Relaxed surfaces of PbNbF7 (Pa-3)

Miller indices refer to the conventional cell with roughly a = 9.7 Å. A slab's termination, or an adsorbate's site, needn't be the most stable one. Unless it was free, the lattice is the bulk crystal's, which may come from another functional.

A (210) slab (168 F, 24 Nb and 24 Pb atoms), relaxed in r2SCAN with the first 92 atoms held:
216
Lattice="9.6782 0 0 0 21.6411 0 0 0 27.9411" pbc="T T F"
F 0.95 0.859 11.747
F 3.292 1.472 11.718
F 1.082 3.742 11.66
F 3.54 4.235 11.66
F 3.889 11.68 11.747
F 1.547 12.293 11.718
F 3.757 14.562 11.66
F 1.299 15.056 11.66
Pb 0 8.656 11.806
Pb 4.839 8.656 11.806
Pb 0 19.477 11.806
Pb 4.839 19.477 11.806
F 8.131 5.02 11.895
F 5.789 5.633 11.866
F 6.386 15.841 11.895
F 8.728 16.453 11.866
F 5.789 0.303 12.026
F 8.379 2.257 11.953
F 5.921 2.751 11.953
F 8.728 11.123 12.026
F 6.138 13.077 11.953
F 8.596 13.571 11.953
F 6.386 10.732 12.498
F 8.131 21.553 12.498
F 7.168 7.916 12.745
F 7.349 18.736 12.745
Nb 7.021 1.401 12.995
Nb 7.496 12.221 12.995
Nb 2.182 0.976 13.207
F 2.108 7.919 13.237
Nb 2.657 11.796 13.207
F 2.731 18.74 13.237
F 1.299 10.449 13.267
F 3.54 21.27 13.267
F 2.731 2.741 13.702
F 3.757 10.153 13.662
F 2.108 13.562 13.702
F 1.082 20.973 13.662
F 4.331 7.057 13.816
F 0.508 17.878 13.816
F 2.329 5.523 13.941
F 9.17 6.895 13.897
F 2.51 16.344 13.941
F 5.348 17.716 13.897
F 0.508 1.761 14.044
F 7.349 3.133 14
Pb 0 4.328 13.971
Pb 4.839 4.328 13.971
F 4.331 12.582 14.044
F 7.168 13.953 14
Pb 0 15.149 13.971
Pb 4.839 15.149 13.971
F 5.348 1.599 14.125
F 9.17 12.42 14.125
F 6.947 5.915 14.239
F 7.57 16.736 14.239
F 8.596 9.324 14.279
F 5.921 20.145 14.279
F 7.57 0.737 14.704
Nb 7.496 7.681 14.734
F 6.138 9.028 14.674
F 6.947 11.558 14.704
Nb 7.021 18.501 14.734
F 8.379 19.848 14.674
Nb 2.657 7.255 14.946
Nb 2.182 18.076 14.946
F 2.51 0.74 15.196
F 2.329 11.561 15.196
F 1.547 8.745 15.443
F 3.292 19.565 15.443
F 3.889 8.354 15.915
F 0.95 19.174 15.915
F 1.547 3.636 16.046
F 3.757 5.906 15.988
F 1.299 6.399 15.988
F 3.292 14.457 16.046
F 1.082 16.726 15.988
F 3.54 17.22 15.988
Pb 0 0 16.135
Pb 4.839 0 16.135
F 3.889 3.024 16.076
Pb 0 10.821 16.135
Pb 4.839 10.821 16.135
F 0.95 13.844 16.076
F 6.386 7.184 16.223
F 8.728 7.797 16.194
F 8.131 18.005 16.223
F 5.789 18.618 16.194
F 6.138 4.421 16.281
F 8.596 4.915 16.281
F 8.379 15.242 16.281
F 5.921 15.735 16.281
F 7.312 21.19 6.443
F 1.652 20.595 7.344
F 1.142 9.065 7.432
F 3.225 10.286 7.389
F 5.855 9.357 7.561
F 8.371 11.212 7.642
F 8.705 1.251 7.703
F 4.047 20.273 7.666
F 8.414 19.648 7.836
F 5.945 11.825 7.867
Pb 9.513 17.64 7.859
F 5.858 0.669 7.966
Pb 9.457 6.877 8.005
F 8.161 8.785 7.978
Nb 7.568 21.424 8.274
F 7.358 5.834 8.429
F 7.329 16.7 8.451
Nb 7.022 10.325 8.611
F 2.765 5.756 8.896
Nb 2.263 9.671 8.861
F 1.854 16.47 8.91
Nb 2.684 20.399 8.916
F 3.59 8.379 8.967
F 2.241 0.639 9.063
F 1.221 19.055 9.071
F 2.642 11.551 9.293
F 0.548 4.938 9.451
F 4.205 15.771 9.455
F 6.646 20.332 9.516
F 2.538 3.379 9.607
F 1.121 7.989 9.591
F 0.512 10.413 9.582
F 2.31 14.156 9.633
F 9.099 15.415 9.621
F 3.637 18.83 9.64
F 9.138 21.262 9.56
F 5.484 4.57 9.659
F 7.283 1.2 9.786
Pb 4.801 1.991 9.835
Pb 0.027 2.217 9.837
F 7.815 3.844 9.783
F 5.357 10.42 9.839
F 7.434 11.936 9.837
Pb 4.807 12.931 9.764
F 6.752 14.664 9.781
Pb 0.126 12.918 9.9
F 8.736 17.954 9.995
F 4.239 21.24 9.981
F 6.055 7.201 10.086
F 7.605 9.463 10.234
F 8.517 6.86 10.281
Nb 7.004 5.517 10.384
Nb 7.475 16.32 10.402
F 6.274 17.785 10.421
Nb 2.236 5.12 10.572
Nb 2.671 15.935 10.587
F 2.567 9.563 10.868
F 2.105 20.392 10.884
F 3.344 6.605 11.11
F 1.584 17.431 11.138
F 1.003 6.178 11.598
F 3.907 16.988 11.629
F 8.746 2.489 16.313
F 5.842 13.299 16.343
F 6.423 2.046 16.803
F 8.183 12.872 16.831
F 7.406 9.914 17.073
F 6.944 20.726 17.057
Nb 7.51 3.542 17.354
Nb 7.075 14.357 17.369
F 1.435 1.692 17.52
Nb 2.636 3.157 17.539
Nb 2.165 13.96 17.557
F 2.766 10.014 17.707
F 3.678 12.617 17.66
F 3.896 1.523 17.946
F 1.216 12.276 17.855
Pb 4.966 6.559 18.041
F 9.078 19.878 17.96
F 2.595 7.541 18.104
F 0.518 9.057 18.102
Pb 4.866 17.26 18.104
Pb 9.64 17.486 18.106
F 1.913 4.813 18.16
Pb 9.646 6.546 18.177
F 2.976 15.633 18.158
F 2.443 18.277 18.155
F 8.476 0.647 18.301
F 4.26 4.062 18.32
F 7.149 5.321 18.308
F 5.96 11.488 18.35
F 0.645 14.907 18.282
F 7.377 16.098 18.334
F 5.351 9.064 18.359
F 4.299 19.856 18.381
F 1.807 20.786 18.425
F 9.044 3.706 18.486
F 5.387 14.538 18.49
F 7.481 7.926 18.648
F 6.06 0.422 18.87
F 7.08 18.838 18.878
F 6.693 3.007 19.031
F 8.429 11.098 18.974
F 7.604 13.721 19.045
Nb 7.523 20.719 19.025
Nb 7.102 9.806 19.08
Nb 2.183 9.152 19.33
F 2.49 2.777 19.49
F 2.518 13.642 19.512
Nb 2.729 19.694 19.667
Pb 4.618 12.6 19.936
F 3.322 10.692 19.963
F 1.018 18.808 19.975
Pb 4.674 1.837 20.082
F 1.106 7.652 20.074
F 3.575 21.47 20.105
F 3.866 18.226 20.238
F 3.532 8.265 20.3
F 8.886 20.845 20.275
F 1.016 10.12 20.38
F 5.981 10.412 20.509
F 8.064 9.191 20.552
F 6.491 20.523 20.597
F 2.473 19.928 21.498

A (110) slab (112 F, 16 Nb and 16 Pb atoms), relaxed in r2SCAN with the first 70 atoms held:
144
Lattice="9.6782 0 0 0 13.687 0 0 0 29.6393" pbc="T T F"
F 8.596 8.131 11.693
F 5.921 1.415 11.822
F 6.138 7.662 11.85
F 1.547 6.844 11.875
F 2.51 3.827 11.984
F 3.889 6.271 12.097
F 0.508 12.805 12.099
F 5.348 12.677 12.227
F 8.379 1.259 12.29
F 8.728 5.831 12.537
F 2.51 11.39 12.703
Nb 7.021 0 12.773
F 7.57 11.856 12.862
F 3.292 1.234 13.109
Pb 0 3.422 13.109
Pb 4.839 3.422 13.109
F 6.386 5.61 13.109
Nb 7.496 7.18 13.109
Pb 0 10.265 13.109
Pb 4.839 10.265 13.109
Nb 2.182 13.351 13.109
Nb 2.657 6.844 13.445
F 2.108 8.675 13.356
F 7.168 9.141 13.514
F 0.95 1.012 13.681
F 1.299 5.585 13.928
F 4.331 7.853 13.99
F 5.789 0.572 14.121
F 9.17 7.725 14.119
F 7.168 3.016 14.234
F 8.131 0 14.342
F 3.757 5.428 14.396
F 3.54 12.868 14.368
F 1.082 12.4 14.524
F 2.108 3.175 14.7
F 6.947 7.09 14.94
F 5.921 11.552 15.115
F 8.596 4.837 15.243
F 3.292 10.265 15.297
F 8.379 11.084 15.272
F 2.329 7.249 15.406
F 4.331 2.54 15.521
F 0.95 9.693 15.518
F 9.17 2.412 15.649
F 6.138 4.681 15.712
F 5.789 9.253 15.958
F 2.329 1.125 16.125
Nb 7.496 3.422 16.194
F 6.947 1.591 16.284
Pb 0 0 16.531
Pb 4.839 0 16.531
Nb 2.657 3.086 16.531
F 1.547 4.655 16.531
Pb 0 6.844 16.531
Pb 4.839 6.844 16.531
F 8.131 9.032 16.531
Nb 7.021 10.601 16.531
F 2.731 12.096 16.777
Nb 2.182 10.265 16.867
F 7.349 12.562 16.936
F 3.889 4.434 17.103
F 3.54 9.006 17.349
F 0.508 11.275 17.412
F 8.728 3.994 17.543
F 5.348 11.147 17.54
F 7.349 6.438 17.655
F 1.299 2.603 17.789
F 6.386 3.422 17.764
F 1.082 8.85 17.818
F 3.757 2.135 17.946
F 6.87 9.939 7.371
F 2.164 9.905 7.835
F 8.696 11.512 8.179
F 5.872 4.79 8.399
F 3.218 3.339 8.532
F 8.342 4.425 8.529
F 0.92 2.624 8.774
F 4.3 9.117 8.801
F 9.104 9.144 8.992
F 6.384 11.833 8.957
F 5.76 2.355 9.064
Nb 7.475 10.18 9.099
F 6.87 8.262 9.174
F 2.158 7.956 9.421
F 8.066 2.194 9.516
F 1.675 11.618 9.464
Nb 6.971 3.751 9.643
Nb 2.691 9.876 9.609
Pb 9.567 13.111 9.704
F 2.402 5.226 9.774
Pb 5.035 6.809 9.774
Pb 4.955 0.004 9.925
Nb 2.105 3.312 10.041
Pb 0.071 6.692 9.961
F 3.966 11.267 10.063
F 7.239 5.762 10.256
F 3.497 2.044 10.52
F 8.665 11.101 10.557
F 0.387 4.311 10.689
F 6.431 10.095 10.703
F 5.284 4.202 10.758
F 7.298 13.348 10.807
F 1.295 9.692 10.938
F 1.091 1.95 11.12
F 3.714 9.049 11.204
F 2.781 13.38 11.285
F 7.55 3.607 11.474
F 2.711 6.658 18.166
F 8.553 1.216 18.435
F 7.62 10.572 18.354
F 5.93 8.315 18.519
F 6.134 0.573 18.701
F 2.459 10.605 18.832
F 1.592 0.171 18.936
F 0.445 6.063 18.882
F 5.226 5.954 18.95
F 8.336 8.221 19.12
F 3.826 12.851 19.082
F 2.4 4.503 19.383
Nb 6.944 6.953 19.598
F 8.805 12.686 19.576
Pb 4.91 3.574 19.679
Pb 0.116 10.261 19.715
Pb 0.196 3.457 19.865
F 7.241 5.039 19.866
Pb 4.728 10.841 19.935
Nb 7.53 0.389 20.03
Nb 2.132 6.515 19.996
F 3.227 8.071 20.124
F 6.997 2.309 20.218
F 6.514 12.334 20.175
Nb 2.636 0.086 20.54
F 2.03 2.003 20.466
F 4.265 1.121 20.647
F 0.921 7.911 20.576
F 1.545 12.12 20.683
F 9.139 1.148 20.839
F 5.759 7.641 20.865
F 3.503 5.841 21.11
F 8.057 6.926 21.107
F 1.033 5.475 21.241
F 3.857 12.441 21.461
F 7.003 0.36 21.805
F 2.031 0.327 22.268

A (211) slab (168 F, 24 Nb and 24 Pb atoms), relaxed in r2SCAN with the first 96 atoms held:
216
Lattice="13.687 0 0 0 16.7631 0 0 0 28.7104" pbc="T T F"
F 12.272 12.851 11.649
F 9.446 0.278 11.697
F 12.805 1.676 11.677
Nb 10.601 7.122 11.703
F 6.025 12.953 11.843
F 7.968 15.087 11.817
F 2.006 0.426 11.858
F 1.591 6.963 11.906
F 0 4.694 12.06
F 0.406 14.5 12.232
F 11.499 15.87 12.221
F 11.147 8.912 12.486
F 4.432 0.426 12.56
F 5.831 2.875 12.615
F 7.09 5.865 12.681
F 8.077 12.069 12.772
F 10.019 14.051 12.82
F 3.016 5.161 12.909
F 4.681 6.963 12.896
F 13.115 10.898 12.869
F 1.259 2.875 13.043
F 9.253 7.366 13.039
Nb 0 12.71 13.096
F 8.131 2.263 13.21
Nb 7.18 4.054 13.29
F 9.141 4.574 13.324
F 2.85 15.388 13.293
F 11.856 3.81 13.373
F 11.552 6.601 13.418
Pb 0 0 13.484
Pb 6.844 0 13.484
Pb 0 8.382 13.484
Pb 6.844 8.382 13.484
F 2.135 10.162 13.551
F 4.546 12.189 13.645
F 1.831 12.953 13.596
F 10.837 1.375 13.676
Nb 6.507 12.71 13.679
F 5.556 14.5 13.759
Nb 0 4.054 13.873
F 4.434 9.397 13.93
F 12.428 13.888 13.926
F 3.668 2.712 14.149
F 0.572 5.865 14.1
F 9.006 9.8 14.073
F 10.671 11.602 14.06
F 5.61 4.694 14.197
F 6.597 10.898 14.288
F 7.856 13.888 14.354
F 9.255 16.337 14.409
F 2.54 7.851 14.483
F 2.188 0.893 14.748
F 13.281 2.263 14.737
F 0 12.069 14.909
F 7.662 3.81 15.126
F 12.096 9.8 15.063
F 11.681 16.337 15.111
F 5.719 1.676 15.152
F 1.415 3.912 15.32
Nb 3.086 9.641 15.266
F 0.882 15.087 15.292
F 4.241 16.485 15.272
F 7.853 6.601 15.366
Nb 10.265 0.985 15.46
F 10.265 2.908 15.46
Pb 3.422 5.588 15.46
Pb 10.265 5.588 15.46
F 10.265 8.268 15.46
Nb 10.265 10.19 15.46
Pb 3.422 13.969 15.46
Pb 10.265 13.969 15.46
F 12.677 4.574 15.554
F 5.428 7.263 15.6
F 2.603 11.453 15.648
F 5.962 12.851 15.628
Nb 3.758 1.534 15.654
F 12.868 7.366 15.794
F 1.125 9.5 15.768
F 8.85 11.602 15.809
F 8.434 1.375 15.857
F 6.844 15.87 16.011
F 7.249 8.912 16.183
F 4.655 10.282 16.172
F 4.303 3.325 16.437
F 11.275 11.602 16.511
F 0.247 0.278 16.633
F 12.675 14.051 16.566
F 1.234 6.481 16.723
F 11.524 1.375 16.847
F 6.271 5.31 16.82
F 3.175 8.463 16.771
F 9.86 16.337 16.86
F 2.41 1.778 16.99
Nb 6.844 7.122 17.047
F 8.102 14.051 16.994
F 1.287 13.438 17.161
F 8.057 1.817 7.25
F 0.722 9.628 7.47
F 5.397 1.936 7.603
F 12.668 1.876 7.891
F 6.77 16.612 7.966
F 6.814 10.312 8.215
F 7.055 3.752 8.454
F 0.995 0.777 8.618
Nb 6.894 1.749 8.692
F 12.821 8.212 8.805
F 0.214 11.637 8.878
F 7.726 8.217 9.057
Nb 0.313 9.677 9.281
F 1.399 7.899 9.407
F 2.203 10.332 9.518
Pb 6.946 14.912 9.547
Nb 13.274 1.531 9.613
F 9.099 15.745 9.592
F 8.533 2.122 9.721
F 4.983 9.808 9.681
F 11.325 1.015 9.806
F 4.151 6.88 9.801
Pb 0.003 13.963 9.839
F 12.384 3.336 9.853
Pb 6.861 5.66 9.874
Pb 0.123 5.939 9.855
F 5.597 2.546 10.022
Nb 6.877 9.654 9.966
F 12.302 10.278 9.987
F 11.359 14.818 10.007
F 3.798 0.347 10.146
F 7.885 11.29 10.12
F 2.088 15.32 10.104
F 6.813 0.413 10.243
F 1.053 2.637 10.203
F 10.57 8.158 10.173
F 13.384 16.458 10.316
F 2.416 5.199 10.419
F 9.416 13.454 10.556
F 9.011 6.38 10.825
F 6.289 7.96 10.977
F 11.186 5.405 11.112
F 4.852 5.06 11.222
F 0.661 9.449 11.212
F 5.237 15.362 11.16
F 7.66 3.976 11.336
F 12.661 7.316 11.35
F 8.396 9.288 11.33
Nb 9.979 15.212 11.295
Pb 10.407 2.587 11.367
F 1.006 12.254 11.41
F 3.394 13.853 11.417
Pb 3.604 2.612 11.467
Nb 3.444 6.534 11.509
F 3.405 8.483 11.523
Pb 3.429 10.856 11.473
Nb 3.367 15.766 11.484
Pb 10.055 11.142 11.632
F 6.107 10.296 11.735
F 2.365 15.718 17.128
Pb 13.648 2.998 17.233
Nb 0.346 15.232 17.211
F 9.749 9.804 17.276
Pb 0.133 11.198 17.318
F 4.914 15.074 17.32
F 4.634 0.969 17.394
Pb 6.644 11.32 17.395
Pb 7.031 2.956 17.498
F 9.028 4.634 17.475
F 11.352 6.633 17.535
F 8.7 7.417 17.538
Nb 13.365 7.134 17.637
F 12.365 8.927 17.686
F 3.953 12.591 17.685
Nb 6.818 15.255 17.823
F 11.318 3.747 17.883
F 3.829 5.96 17.88
F 5.62 8.351 17.923
F 7.171 0.367 18.053
F 2.063 4.173 18.119
F 12.447 15.873 18.136
F 9.319 2.266 18.198
F 13.364 5.305 18.154
F 2.447 10.674 18.168
F 0.98 8.356 18.334
F 10.47 13.835 18.34
F 6.361 13.454 18.536
F 6.886 6.536 18.82
F 4.94 10.783 19.008
F 12.394 12.262 18.975
F 0.92 15.267 19.005
F 5.124 4.071 19.073
Pb 3.555 16.351 19.127
Pb 3.423 8.133 19.242
Pb 10.428 8.149 19.161
F 9.101 11.869 19.172
F 8.183 15.241 19.187
Nb 9.932 3.857 19.263
Nb 3.353 4.629 19.509
F 12.711 7.288 19.492
Nb 3.364 12.012 19.464
F 3.31 14.032 19.537
F 5.741 15.745 19.48
Pb 10.439 15.83 19.495
F 8.01 3.863 19.643
F 2.022 6.175 19.586
F 3.204 2.707 19.679
F 9.694 5.747 19.678
F 1.53 12.341 19.743
F 10.967 10.496 19.868
Nb 10.73 12.477 19.961
F 11.495 4.225 20.253
F 4.399 6.126 20.303
F 11.831 14.145 20.391
F 9.898 2.474 20.545
F 2.986 10.44 20.559
F 9.493 13.751 20.739
F 4.459 12.397 20.909
F 2.797 4.48 21.269
F 11.076 12.073 21.729

A (311) slab (224 F, 32 Nb and 32 Pb atoms), relaxed in r2SCAN with the first 149 atoms held:
288
Lattice="13.687 0 0 6.8435 22.6973 0 0 0 29.3649" pbc="T T F"
F 12.562 5.487 11.603
F 11.277 13.303 11.744
Nb 3.422 4.753 11.787
F 11.275 21.215 11.752
F 14.506 7.592 11.949
F 11.39 16.102 11.949
F 13.687 2.807 12.002
F 9.384 11.684 12.019
F 15.85 13.675 11.955
F 8.675 16.863 12.035
Nb 10.601 5.26 12.073
F 3.422 6.646 12.121
Nb 13.351 16.609 12.073
F 5.831 0.919 12.232
F 1.591 5.068 12.245
F 8.259 7.66 12.158
F 9.693 19.313 12.16
F 17.514 15.451 12.256
F 13.44 14.718 12.357
F 5.834 8.271 12.504
F 5.585 17.725 12.522
F 12.4 18.358 12.464
Pb 3.422 9.285 12.588
Pb 10.265 9.285 12.588
Pb 6.844 20.634 12.588
Pb 13.687 20.634 12.588
F 8.131 0.213 12.711
F 1.259 0.845 12.653
F 14.697 10.3 12.672
F 7.09 3.852 12.818
F 3.016 3.119 12.92
F 5.253 13.503 12.931
F 14.699 17.651 12.943
F 12.272 10.911 13.018
F 17.681 21.955 13.016
F 11.856 1.708 13.141
Nb 7.18 1.962 13.102
F 17.109 11.924 13.054
Nb 9.929 13.311 13.102
F 9.141 2.469 13.226
F 4.681 4.896 13.221
F 11.147 6.887 13.156
F 6.025 10.978 13.226
F 6.844 15.763 13.173
F 9.253 5.267 13.431
Nb 17.109 13.817 13.389
F 16.099 20.053 13.424
F 7.968 13.084 13.572
F 3.668 0.492 13.714
Nb 13.687 1.861 13.676
F 11.552 4.448 13.672
F 9.446 15.029 13.794
F 13.115 8.775 13.879
F 14.093 12.433 13.879
Pb 6.844 6.19 14.047
Pb 13.687 6.19 14.047
F 8.077 9.945 13.987
F 15.693 15.147 13.978
F 12.805 16.409 14.017
Pb 10.265 17.539 14.047
Pb 17.109 17.539 14.047
F 9.032 21.294 13.987
F 5.61 2.435 14.106
F 11.499 13.784 14.106
F 7.725 18.669 14.076
F 18.524 19.931 14.115
F 14.259 3.605 14.215
F 20.125 22.644 14.215
F 11.084 20.049 14.3
F 15.822 7.932 14.422
Nb 13.687 10.52 14.418
F 10.019 11.889 14.38
F 12.562 21.994 14.521
F 4.434 7.113 14.662
F 18.119 15.024 14.67
Nb 17.109 21.26 14.705
F 7.662 1.402 14.867
F 2.54 5.494 14.937
F 9.006 7.485 14.873
F 4.546 9.911 14.867
F 13.687 19.314 14.92
F 10.265 0.456 15.039
Nb 6.507 10.418 14.991
F 15.518 10.673 14.953
Nb 10.601 21.767 14.991
F 1.415 1.469 15.076
F 16.537 13.123 15.078
F 10.671 9.261 15.174
F 5.831 17.427 15.15
F 15.278 21.575 15.163
F 6.597 8.528 15.276
F 12.677 2.081 15.422
F 12.428 11.535 15.44
F 5.556 12.168 15.383
Pb 3.422 3.095 15.506
Pb 10.265 3.095 15.506
Pb 6.844 14.444 15.506
Pb 13.687 14.444 15.506
F 7.853 4.109 15.59
F 8.131 16.72 15.629
F 14.946 17.352 15.571
F 7.09 20.359 15.736
F 12.096 7.312 15.849
F 16.703 19.627 15.838
F 5.428 4.721 15.936
F 7.856 11.461 15.861
F 10.837 15.765 15.934
F 10.265 5.734 15.972
Nb 3.086 7.121 16.02
Nb 7.18 18.469 16.02
F 4.303 0.697 16.074
F 12.868 4.788 16.144
F 13.687 9.573 16.091
F 11.856 18.215 16.059
F 9.141 18.976 16.144
F 18.368 21.403 16.139
Nb 10.265 7.627 16.307
F 9.255 13.863 16.342
F 9.253 21.775 16.349
F 14.812 6.894 16.49
F 17.355 16.999 16.632
Nb 13.687 18.368 16.594
F 11.552 20.956 16.59
F 16.29 8.838 16.712
F 6.271 2.585 16.797
F 7.249 6.243 16.797
F 1.234 3.755 16.905
F 8.85 8.956 16.896
F 5.962 10.218 16.935
F 15.875 15.104 16.905
Pb 0 0 16.965
Pb 6.844 0 16.965
F 4.655 7.594 17.024
Pb 3.422 11.349 16.965
Pb 10.265 11.349 16.965
F 14.569 12.479 16.994
F 11.681 13.741 17.033
F 19.297 18.942 17.024
F 13.281 16.454 17.133
F 14.259 20.113 17.133
F 4.241 13.859 17.218
F 8.978 1.742 17.34
Nb 6.844 4.329 17.336
F 3.175 5.698 17.298
F 5.719 15.804 17.439
F 11.277 0.923 17.581
F 11.275 8.834 17.588
Nb 10.265 15.07 17.623
F 11.39 3.721 17.785
F 16.292 11.927 7.394
F 13.524 1.066 7.547
F 20.077 21.393 7.697
F 17.7 13.761 8.2
F 3.817 10.1 8.319
F 14.816 8.361 8.377
F 15.93 20.411 8.527
Pb 3.609 7.823 8.639
Pb 6.784 19.043 8.638
F 5.515 11.767 8.892
F 18.157 19.327 8.852
F 6.249 7.331 9.02
Nb 17.3 12.033 8.959
F 16.108 17.949 9.034
F 8.94 20.054 8.998
F 18.043 22.455 8.983
Nb 13.069 0.087 9.076
F 12.616 7.441 9.123
F 12.384 1.933 9.467
F 10.581 21.789 9.476
F 15.565 12.913 9.554
F 1.101 0.69 9.729
F 14.704 6.319 9.83
F 8.415 8.156 9.776
F 7.758 16.623 9.769
Pb 16.985 15.898 9.9
F 12.061 19.813 9.95
Pb 13.697 4.042 10.027
F 3.688 5.547 10.03
F 14.066 10.088 10.004
F 10.178 18.241 9.986
F 6.648 20.986 9.957
F 5.402 17.097 10.114
Nb 16.583 19.612 10.067
Nb 13.981 8.157 10.157
F 12.991 17.122 10.335
F 16.052 8.496 10.43
F 4.939 8.725 10.379
Nb 10.273 20.043 10.438
F 2.253 3.514 10.503
F 16.805 10.981 10.526
F 4.313 13.134 10.533
Nb 6.823 7.991 10.737
F 10.543 6.67 10.832
F 14.797 19.315 10.792
F 16.032 21.395 10.788
F 6.328 14.94 10.912
F 7.12 9.9 10.974
F 7.215 18.705 10.992
F 12.626 0.155 11.079
F 4.698 3.524 11.09
F 9.1 4.752 11.082
F 14.988 16.022 11.099
F 18.086 20.169 11.114
Pb 3.326 0.802 11.185
F 7.778 2.075 11.221
F 12.42 8.731 11.178
F 8.866 21.372 11.222
Pb 10.144 1.004 11.302
F 11.168 3.567 11.263
F 6.426 6.211 11.281
Pb 13.894 12.392 11.305
Pb 6.851 12.567 11.283
F 16.903 18.032 11.307
F 8.894 14.026 11.545
Nb 6.886 16.705 11.481
F 16.269 21.904 17.581
F 7.617 17.885 17.792
F 2.226 1.117 17.91
Nb 13.307 4.231 17.931
F 8.621 4.457 17.879
Nb 17.373 15.581 17.933
F 15.154 18.076 17.93
F 9.715 6.984 17.98
F 7.021 12.934 17.984
F 10.139 17.023 17.959
F 3.794 2.989 18.094
F 12.69 11.14 18.145
F 8.372 15.378 18.116
Pb 6.646 8.217 18.243
Pb 13.766 8.345 18.206
Pb 10.379 19.487 18.192
Pb 17.118 19.645 18.249
F 13.479 2.268 18.251
F 12.646 6.027 18.299
F 12.623 18.737 18.286
F 5.614 5.47 18.387
F 7.909 20.498 18.473
F 15.005 10.54 18.622
F 8.416 11.044 18.613
F 9.842 13.443 18.643
F 19.223 21.175 18.643
F 13.991 14.135 18.72
F 5.264 0.983 18.776
Nb 9.848 0.772 18.885
F 14.783 5.071 18.927
F 16.158 12.754 18.881
F 6.702 3.459 18.991
F 2.364 7.599 18.995
F 3.926 9.563 19.001
Nb 14.029 12.304 18.971
F 11.433 15.284 19.035
F 18.044 17.207 18.968
F 7.934 0.347 19.148
F 5.047 12.081 19.131
F 10.382 22.055 19.092
Nb 3.476 1.302 19.345
F 16.116 15.654 19.289
F 4.695 14.789 19.522
F 7.272 22.637 19.535
Pb 3.477 4.941 19.622
Pb 6.708 16.279 19.561
Nb 7.085 12.045 19.677
F 9.347 2.282 19.816
F 1.95 2.667 19.85
F 4.821 7.45 19.849
F 12.832 3.926 19.861
F 6.543 10.173 19.852
F 11.477 1.149 20.001
F 12.506 12.607 19.997
F 16.853 21.897 19.954
Nb 6.801 20.611 20.115
F 7.11 13.97 20.197
F 7.519 18.805 20.296
F 18.931 19.5 20.375
F 4.365 2.59 20.488
Nb 3.295 8.577 20.558
F 14.758 12.06 20.716
Pb 13.554 1.822 20.754
F 15.15 8.883 20.908
F 8.474 11.98 20.891
Pb 17.389 12.742 20.901
F 2.82 0.689 20.99
F 3.301 10.51 21.143
F 8.314 20.931 21.161
F 2.847 6.798 21.28
F 5.979 12.098 21.355
F 19.624 21.674 21.419
F 4.378 8.568 22.066
